Relaxed crystal structures

Al2ZrTe4 (P-3m1), relaxed in r2SCAN+D4:
{"group": "P-3m1", "cell": {"a": 4.098, "c": 14.677}, "sites": [["Zr", "1a", 0, 0, 0], ["Te", "2d", "1/3", "2/3", 0.1177], ["Al", "2d", "1/3", "2/3", 0.2951], ["Te", "2d", "2/3", "1/3", 0.3784]]}

ZrGeSi2Te6 (R3), relaxed in r2SCAN+D4:
{"group": "R3", "cell": {"a": 7.127, "c": 21.333}, "sites": [["Zr", "3a", 0, 0, 0.3333], ["Ge", "3a", 0, 0, 0.6664], ["Si", "3a", 0, 0, 0.0533], ["Si", "3a", 0, 0, 0.9463], ["Te", "9b", 0.3313, 0.9854, 0.0862], ["Te", "9b", 0.6539, 0.9849, 0.9135]]}

ZrGeSi2Te6 (R3), relaxed in optB88-vdW:
{"group": "R3", "cell": {"a": 7.169, "c": 21.055}, "sites": [["Zr", "3a", 0, 0, 0.3333], ["Ge", "3a", 0, 0, 0.666], ["Si", "3a", 0, 0, 0.0541], ["Si", "3a", 0, 0, 0.9449], ["Te", "9b", 0.3343, 0.9861, 0.0877], ["Te", "9b", 0.6512, 0.985, 0.9115]]}

ZrTe2 (P-3c1), relaxed in r2SCAN+D4:
{"group": "P-3c1", "cell": {"a": 10.597, "c": 14.438}, "sites": [["Zr", "2b", 0, 0, 0], ["Zr", "12g", 0.4293, 0.1424, 0.0007], ["Te", "4d", "1/3", "2/3", 0.1225], ["Te", "12g", 0.0497, 0.2393, 0.1212], ["Te", "12g", 0.4761, 0.3804, 0.1228]]}

ZrTe2 (P-31c), relaxed in r2SCAN+D4:
{"group": "P-31c", "cell": {"a": 14.448, "c": 14.43}, "sites": [["Zr", "2b", 0, 0, 0], ["Zr", "12i", 0.3079, 0.077, -0.0009], ["Zr", "12i", 0.6156, 0.1531, 0.0003], ["Te", "4f", "2/3", "1/3", 0.1203], ["Te", "12i", 0.0502, 0.1795, 0.1217], ["Te", "12i", 0.3587, 0.2559, 0.1228], ["Te", "12i", 0.9747, 0.4104, 0.1228], ["Te", "12i", 0.283, 0.4874, 0.1216]]}

ZrTe2 (P63mc), relaxed in r2SCAN+D4:
{"group": "P6_3mc", "cell": {"a": 4.003, "c": 13.917}, "sites": [["Zr", "2b", "1/3", "2/3", 0], ["Te", "2a", 0, 0, 0.1272], ["Te", "2b", "1/3", "2/3", 0.3735]]}

ZrTe2 (Fd-3m), relaxed in r2SCAN+D4:
{"group": "Fd-3m", "origin": 2, "cell": {"a": 11.53}, "sites": [["Zr", "16d", 0.5, 0.5, 0.5], ["Te", "32e", 0.2476, 0.2476, 0.2476]]}
